Relaxed crystal structures

ZnSeO4·H2O (C2/c), relaxed in r2SCAN:
{"group": "C2/c", "cell": {"a": 6.996, "b": 8.066, "c": 7.618, "beta": 116.27}, "sites": [["Zn", "4c", 0.25, 0.25, 0], ["H", "8f", 0.081, 0.0486, 0.7024], ["Se", "4e", 0, 0.4149, 0.25], ["O", "4e", 0, 0.8787, 0.25], ["O", "8f", 0.0123, 0.3002, 0.0779], ["O", "8f", 0.2159, 0.467, 0.8456]]}

VSO4·H2O (C2/c), relaxed in r2SCAN:
{"group": "C2/c", "cell": {"a": 6.841, "b": 7.849, "c": 7.625, "beta": 116.46}, "sites": [["V", "4b", 0, 0.5, 0], ["S", "4e", 0, 0.1602, 0.25], ["O", "8f", 0.1668, 0.0537, 0.4009], ["O", "8f", 0.109, 0.2711, 0.1607], ["O", "4e", 0, 0.6368, 0.25], ["H", "8f", 0.1307, 0.7104, 0.2918]]}

TcO2·2H2O (C2/c), relaxed in r2SCAN:
{"group": "C2/c", "cell": {"a": 10.049, "b": 6.199, "c": 4.597, "beta": 102.42}, "sites": [["Tc", "4e", 0, 0.0839, 0.25], ["O", "8f", 0.1213, 0.8671, 0.1415], ["O", "8f", 0.1177, 0.3453, 0.1303], ["H", "8f", 0.216, 0.3495, 0.2346], ["H", "8f", 0.1163, 0.3342, 0.9164]]}

Ba2TcO3(OH)2 (P2/m), relaxed in r2SCAN:
{"group": "P2/m", "cell": {"a": 5.559, "b": 3.964, "c": 6.131, "beta": 83.27}, "sites": [["Tc", "1a", 0, 0, 0], ["O", "1b", 0, 0.5, 0], ["Ba", "1e", 0.5, 0.5, 0], ["Ba", "1f", 0, 0.5, 0.5], ["O", "2m", 0.2455, 0, 0.2161], ["O", "2m", 0.7405, 0, 0.2761], ["H", "2m", 0.5633, 0, 0.2782]]}

TcO(SO4)·H2O (P-1), relaxed in r2SCAN:
{"group": "P-1", "cell": {"a": 4.926, "b": 6.994, "c": 7.204, "alpha": 88.36, "beta": 110.3, "gamma": 76.25}, "sites": [["Tc", "1a", 0, 0, 0], ["Tc", "1b", 0, 0, 0.5], ["S", "2i", 0.2899, 0.2856, 0.323], ["O", "2i", 0.8894, 0.9494, 0.2253], ["O", "2i", 0.2219, 0.1987, 0.1297], ["O", "2i", 0.0722, 0.2615, 0.4182], ["O", "2i", 0.5879, 0.1683, 0.4662], ["O", "2i", 0.2748, 0.4909, 0.29], ["O", "2i", 0.597, 0.2179, -0.1144], ["H", "2i", 0.5921, 0.324, 0.7918], ["H", "2i", 0.4097, 0.1739, -0.1603]]}

TcO(SO4)·H2O (C2/m), relaxed in r2SCAN:
{"group": "C2/m", "cell": {"a": 14.949, "b": 5.22, "c": 6.753, "beta": 114.57}, "sites": [["Tc", "4i", 0.292, 0, 0.2179], ["S", "4i", 0.3807, 0.5, 0.6039], ["O", "4e", 0.25, 0.25, 0], ["O", "8j", 0.3454, 0.266, 0.4726], ["O", "4i", 0.3423, 0.5, 0.7765], ["O", "4i", 0.4878, 0.5, 0.7143], ["O", "4i", 0.4282, 0, 0.2027], ["H", "8j", 0.4672, 0.1578, 0.2392]]}

MnO(SO4)·H2O (C2/m), relaxed in r2SCAN:
{"group": "C2/m", "cell": {"a": 14.55, "b": 5.013, "c": 6.371, "beta": 114.14}, "sites": [["Mn", "4i", 0.2889, 0, 0.2002], ["S", "4i", 0.3775, 0.5, 0.5964], ["O", "4e", 0.25, 0.25, 0], ["O", "8j", 0.3429, 0.2557, 0.4592], ["O", "4i", 0.3394, 0.5, 0.7816], ["O", "4i", 0.4874, 0.5, 0.7144], ["O", "4i", 0.4207, 0, 0.1825], ["H", "8j", 0.4607, 0.1642, 0.2335]]}

MnO(SO4)·H2O (C2), relaxed in r2SCAN:
{"group": "C2", "cell": {"a": 14.784, "b": 4.865, "c": 6.286, "beta": 114.79}, "sites": [["Mn", "4c", 0.2893, 0, 0.2018], ["S", "4c", 0.3754, 0.526, 0.5958], ["O", "4c", 0.2339, 0.1905, -0.0581], ["O", "4c", 0.3276, 0.3348, 0.4011], ["O", "4c", 0.3543, 0.8149, 0.5094], ["O", "4c", 0.3372, 0.4856, 0.7785], ["O", "4c", 0.4834, 0.4913, 0.7124], ["O", "4c", 0.4177, 0.0116, 0.1806], ["H", "4c", 0.4594, 0.1787, 0.2319], ["H", "4c", 0.4569, 0.8422, 0.2265]]}

TcO(SO4)·H2O (C2), relaxed in r2SCAN:
{"group": "C2", "cell": {"a": 15.149, "b": 5.08, "c": 6.597, "beta": 115.23}, "sites": [["Tc", "4c", 0.2912, 0, 0.2108], ["S", "4c", 0.3787, 0.5239, 0.6001], ["O", "4c", 0.2379, 0.2007, -0.0451], ["O", "4c", 0.33, 0.3429, 0.412], ["O", "4c", 0.3585, 0.8016, 0.5183], ["O", "4c", 0.3405, 0.4852, 0.7721], ["O", "4c", 0.4842, 0.4869, 0.7103], ["O", "4c", 0.4262, 0.0122, 0.1972], ["H", "4c", 0.4655, 0.1752, 0.2387], ["H", "4c", 0.4662, 0.8536, 0.2407]]}

TcO(SeO3)·H2O (P21), relaxed in r2SCAN:
{"group": "P2_1", "cell": {"a": 5.794, "b": 5.256, "c": 6.836, "beta": 87.16}, "sites": [["Tc", "2a", 0.071, 0, 0.1726], ["Se", "2a", 0.3141, 0.4986, 0.4327], ["O", "2a", 0.9666, 0.2099, 0.9755], ["O", "2a", 0.1057, 0.3304, 0.335], ["O", "2a", 0.2447, 0.8042, 0.3817], ["O", "2a", 0.246, 0.4752, 0.6871], ["O", "2a", 0.431, 0.0455, 0.066], ["H", "2a", 0.468, 0.2114, 1.0087], ["H", "2a", 0.5429, 1.0253, 0.174]]}

TcO(SO4)·H2O (C2), relaxed in r2SCAN:
{"group": "C2", "cell": {"a": 15.212, "b": 5.008, "c": 6.632, "beta": 115.56}, "sites": [["Tc", "4c", 0.2903, 0, 0.2115], ["S", "4c", 0.3782, 0.522, 0.6056], ["O", "4c", 0.2243, 0.1692, -0.0708], ["O", "4c", 0.3281, 0.338, 0.4187], ["O", "4c", 0.3574, 0.8027, 0.5258], ["O", "4c", 0.3415, 0.4789, 0.7792], ["O", "4c", 0.4836, 0.4833, 0.7132], ["O", "4c", 0.4231, 0.0168, 0.1946], ["H", "4c", 0.4645, 0.1792, 0.236], ["H", "4c", 0.4606, 0.8515, 0.2251]]}

TcO(SeO4)·H2O (C2), relaxed in r2SCAN:
{"group": "C2", "cell": {"a": 15.517, "b": 5.193, "c": 6.797, "beta": 116.17}, "sites": [["Tc", "4c", 0.2887, 0, 0.2031], ["Se", "4c", 0.3776, 0.524, 0.5974], ["O", "4c", 0.2367, 0.2022, -0.0456], ["O", "4c", 0.3157, 0.3424, 0.385], ["O", "4c", 0.3591, 0.83, 0.5138], ["O", "4c", 0.3418, 0.4792, 0.7921], ["O", "4c", 0.4931, 0.4792, 0.7136], ["O", "4c", 0.4218, 0.0171, 0.1947], ["H", "4c", 0.46, 0.1782, 0.2359], ["H", "4c", 0.4621, 0.8647, 0.2441]]}
